Relaxed point defects in TeAl2S4 (I4/m)

Each is one defect in a periodic cell, named by the atoms that it adds and removes. Nearby atoms may have rearranged, and its site needn't be the most stable one. Unless it was free, the lattice is the bulk crystal's, which may come from another functional.

One interstitial H atom (Al16HS32Te8, charge +1), relaxed in r2SCAN:
57
Lattice="7.4204 -7.4204 6.0784 7.4204 7.4204 6.0784 -7.4204 -7.4204 6.0784" pbc="T T T"
S 1.253 -2.624 3.038
S 2.559 1.21 3
Al 3.684 -0.02 4.543
Al -0.01 -3.74 4.562
S 5.021 -6.414 6.066
S -2.49 -6.35 6.067
S 1.12 -5.001 6.067
S -1.139 -2.478 6.066
S 6.206 -2.439 6.066
S 2.437 -1.144 6.067
Te -0.013 -0.026 6.065
Te 7.374 0.021 6.064
S 4.936 1.129 6.066
S 6.297 4.898 6.067
Te 7.399 7.095 6.065
Al -3.716 -7.494 7.592
Al 3.702 -7.464 7.589
Al -0.009 -3.739 7.571
Al 7.359 -3.562 7.643
Al 3.684 -0.018 7.589
Al 7.444 3.632 7.635
S 1.258 -9.972 9.066
S -2.586 -8.712 9.13
S 4.823 -8.728 9.112
S 2.593 -6.193 9.102
S -1.279 -4.874 9.086
S 6.179 -4.837 9.077
Te -3.715 -3.746 9.093
Te 3.714 -3.747 9.086
S 1.255 -2.624 9.096
S 8.68 -2.552 9.145
S 4.834 -1.289 9.082
S 2.559 1.212 9.132
S 10.013 1.226 9.109
S 6.141 2.546 9.127
Te 3.705 3.677 9.116
Te 11.133 3.672 9.12
Al -0.063 -10.983 10.567
Al 3.702 -7.456 10.628
Al 0.025 -3.788 10.577
Al 7.418 -3.73 10.636
Al 3.704 -0.072 10.619
Al 11.122 -0.044 10.623
S 1.129 -12.263 12.144
H 2.313 -11.587 12.141
S 2.42 -8.561 12.145
S 4.954 -6.328 12.146
S 1.116 -5.006 12.146
S 8.541 -4.994 12.145
S 6.279 -2.478 12.143
S 2.487 -1.256 12.144
S 9.855 -1.154 12.145
Te 7.419 -0.033 12.141
Al 3.702 -7.458 13.662
Al 7.416 -3.73 13.653
S 4.822 -8.73 15.179
S 6.177 -4.837 15.212

One interstitial H atom (Al16HS32Te8, charge -1), loosely relaxed in r2SCAN:
57
Lattice="7.4204 -7.4204 6.0784 7.4204 7.4204 6.0784 -7.4204 -7.4204 6.0784" pbc="T T T"
S 1.334 -2.595 3.034
S 2.603 1.222 3.028
Al -0.016 -3.692 4.519
Al 3.722 -0.029 4.572
S -2.484 -6.328 6.018
S 1.106 -4.99 6.028
S 6.366 4.992 6.033
S 4.997 -6.442 6.109
S 6.263 -2.463 6.094
S -1.05 -2.418 6.114
S 2.486 -1.199 6.064
Te 0.046 0.008 6.143
Te 7.399 0.017 6.125
S 4.945 1.086 6.121
Al -3.699 -7.451 7.565
Al 0.029 -3.763 7.591
Al 7.495 -3.663 7.558
Al 7.409 3.722 7.629
Al 3.844 -7.782 7.663
Al 3.674 -0.081 7.651
Te 3.339 -10.271 9.095
S 0.93 -9.722 9.104
S -2.572 -8.685 9.11
S 5.681 -8.19 9.119
H 6.374 -7.03 9.117
S 2.703 -6.428 9.113
S -1.24 -4.875 9.109
S 6.265 -4.758 9.11
Te 3.749 -3.862 9.104
Te -3.683 -3.72 9.122
S 1.324 -2.707 9.109
S 8.741 -2.562 9.105
S 4.846 -1.392 9.113
S 2.499 1.068 9.107
S 10.036 1.257 9.109
S 6.054 2.79 9.112
Al -0.047 -11.12 10.634
Al 3.855 -7.762 10.567
Al 0.03 -3.765 10.628
Al 3.668 -0.081 10.571
Al 11.141 -0.017 10.624
Al 7.497 -3.66 10.656
S 1.184 -12.323 12.096
S 5.004 -6.422 12.122
S 6.258 -2.463 12.116
S 9.841 -1.132 12.064
Te 0.039 -0.004 12.073
Te 7.396 0.022 12.099
S 2.437 -8.553 12.228
S 1.108 -4.991 12.191
S 8.604 -4.901 12.2
S 2.485 -1.207 12.156
Al 3.728 -7.433 13.674
Al 7.365 -3.697 13.657
S 4.854 -8.702 15.189
S 6.206 -4.89 15.187
Te 3.702 -3.719 15.187

One interstitial H atom (Al16HS32Te8, charge -3), loosely relaxed in r2SCAN:
57
Lattice="7.4204 -7.4204 6.0784 7.4204 7.4204 6.0784 -7.4204 -7.4204 6.0784" pbc="T T T"
S 1.046 -2.193 2.718
S 2.506 1.26 3.02
Te -3.557 -3.643 3.065
H 3.252 -4.729 3.982
Al 0.531 -3.525 4.438
Al 3.778 0.053 4.48
Te 3.217 -3.52 5.173
S 4.92 -6.363 5.945
S 6.161 4.926 5.926
S 0.924 -5.292 6.05
S -0.842 -2.438 5.962
S 5.067 1.16 6.038
Te -0.287 -7.453 6.143
S -2.564 -6.237 6.12
S 6.425 -2.416 6.056
S 2.414 -0.747 6.152
Al 3.654 -7.427 7.509
Al 0.041 -3.794 7.508
Al 7.366 3.834 7.544
Al -3.776 -7.509 7.627
Al 7.447 -3.741 7.576
Al 3.806 0.189 7.637
S -1.273 -4.833 9.04
S 1.275 -2.648 9.044
S 9.725 0.957 9.014
S 1.262 -10.009 9.073
S 4.857 -8.591 9.051
S -2.505 -8.536 9.091
S 2.604 -6.122 9.071
S 6.163 -4.872 9.076
Te 3.74 -3.704 9.114
S 8.645 -2.641 9.147
S 4.852 -1.196 9.103
S 2.665 1.367 9.165
S 6.299 2.675 9.163
Al 10.962 -0.086 10.529
Al 0.013 -11.188 10.554
Al 3.721 -7.392 10.599
Al -0.023 -3.727 10.566
Al 7.351 -3.76 10.682
Al 3.703 0.006 10.653
S 2.485 -8.616 12.046
S 1.071 -12.454 12.138
Te 0.072 -7.414 12.106
S 1.113 -4.893 12.119
S 2.485 -1.186 12.087
Te 14.701 -0.078 12.061
Te 7.425 -7.298 12.197
S 4.863 -6.262 12.164
S 8.605 -4.893 12.181
S 6.034 -2.758 12.16
S 9.796 -1.157 12.153
Al 3.628 -7.464 13.651
Al 7.321 -3.764 13.714
Te 3.666 -11.161 15.147
S 4.824 -8.706 15.137
S 6.209 -4.923 15.223

One interstitial H atom (Al16HS32Te8, charge -2, atomic moments summing to 0.6 μB), relaxed in r2SCAN:
57
Lattice="7.4204 -7.4204 6.0784 7.4204 7.4204 6.0784 -7.4204 -7.4204 6.0784" pbc="T T T"
S 1.318 -2.575 3.032
S 2.565 1.238 3.033
Al 0.027 -3.757 4.505
Al 3.692 -0.012 4.578
S -2.492 -6.298 6.048
S 4.993 -6.477 6.105
S 1.14 -5.007 6.067
S -1.043 -2.462 6.078
S 6.217 -2.453 6.11
S 2.49 -1.177 6.091
Te 7.409 0.004 6.099
S 4.929 1.121 6.094
S 6.378 4.957 6.065
Te 0.039 0.001 6.15
Al -3.729 -7.43 7.565
Al 0.021 -3.766 7.59
Al 7.458 -3.654 7.55
Al 7.448 3.662 7.638
Al 3.9 -7.833 7.689
Al 3.69 -0.026 7.66
Te 3.582 -10.152 9.108
S 0.741 -9.676 9.109
S -2.631 -8.674 9.11
S 5.814 -8.127 9.111
H 6.562 -6.998 9.112
S 2.774 -6.404 9.109
S -1.256 -4.871 9.112
S 6.231 -4.736 9.109
Te 3.736 -3.898 9.11
Te -3.713 -3.721 9.1
S 1.3 -2.699 9.11
S 8.719 -2.574 9.11
S 4.865 -1.322 9.11
S 2.516 1.139 9.11
S 10.022 1.252 9.11
S 6.275 2.523 9.11
Te 11.118 3.701 9.109
Al 3.9 -7.833 10.53
Al -0.119 -11.082 10.59
Al 0.023 -3.767 10.632
Al 3.69 -0.026 10.56
Al 11.116 -0.025 10.627
Al 7.457 -3.653 10.669
S 1.108 -12.32 12.069
S 4.993 -6.478 12.116
S 6.215 -2.452 12.108
S 2.49 -1.176 12.13
S 9.82 -1.126 12.077
Te 0.039 -0.001 12.068
Te 7.409 0.005 12.115
S 2.401 -8.548 12.222
S 1.141 -5.008 12.155
S 8.529 -4.898 12.229
Al 3.696 -7.447 13.672
Al 7.3 -3.661 13.707
S 4.826 -8.713 15.19
S 6.153 -4.949 15.188

One interstitial H atom (Al16HS32Te8, atomic moments summing to 0.6 μB), loosely relaxed in r2SCAN:
57
Lattice="7.4204 -7.4204 6.0784 7.4204 7.4204 6.0784 -7.4204 -7.4204 6.0784" pbc="T T T"
S 1.279 -2.611 3.031
S 2.638 1.243 3.03
Al 0.005 -3.732 4.541
Al 3.748 -0.03 4.548
S -2.435 -6.355 6.038
S 5 -6.234 6.025
S 2.456 -1.161 6.036
S 1.133 -4.984 6.065
S -1.1 -2.456 6.066
S 6.336 -2.477 6.068
Te 0.049 -0.009 6.098
S 4.985 1.065 6.102
S 6.32 4.965 6.071
Al -3.673 -7.451 7.591
Al 3.733 -7.299 7.557
Al 0.024 -3.718 7.578
Al 7.486 -3.711 7.581
Al 3.681 -0.06 7.61
Al 7.424 3.69 7.598
S 1.269 -10.007 9.109
S -2.553 -8.707 9.109
S 5.172 -8.291 9.11
H 5.923 -7.152 9.112
S 2.543 -6.176 9.109
S -1.224 -4.839 9.108
S 6.205 -4.793 9.11
Te -3.662 -3.717 9.116
Te 3.707 -3.665 9.112
S 1.281 -2.593 9.109
S 8.727 -2.583 9.109
S 4.875 -1.301 9.109
S 2.445 1.031 9.109
S 10.021 1.233 9.109
S 6.161 2.586 9.108
Al 0.04 -11.152 10.62
Al 0.024 -3.718 10.639
Al 7.486 -3.71 10.638
Al 3.682 -0.06 10.608
Al 11.165 -0.005 10.63
Al 3.732 -7.299 10.663
S 1.175 -12.402 12.145
S 2.524 -8.54 12.112
Te 0.009 -7.443 12.138
Te 0.048 -0.008 12.144
S 5.001 -6.233 12.192
S 1.133 -4.984 12.155
S 8.596 -4.983 12.151
S 6.337 -2.477 12.151
S 2.457 -1.162 12.18
S 9.944 -1.119 12.187
Te 7.429 -0.023 12.161
Al 3.746 -7.424 13.667
Al 7.461 -3.733 13.676
S 4.87 -8.683 15.188
S 6.192 -4.857 15.187
Te 3.729 -3.741 15.197
Te 11.119 -3.7 15.184
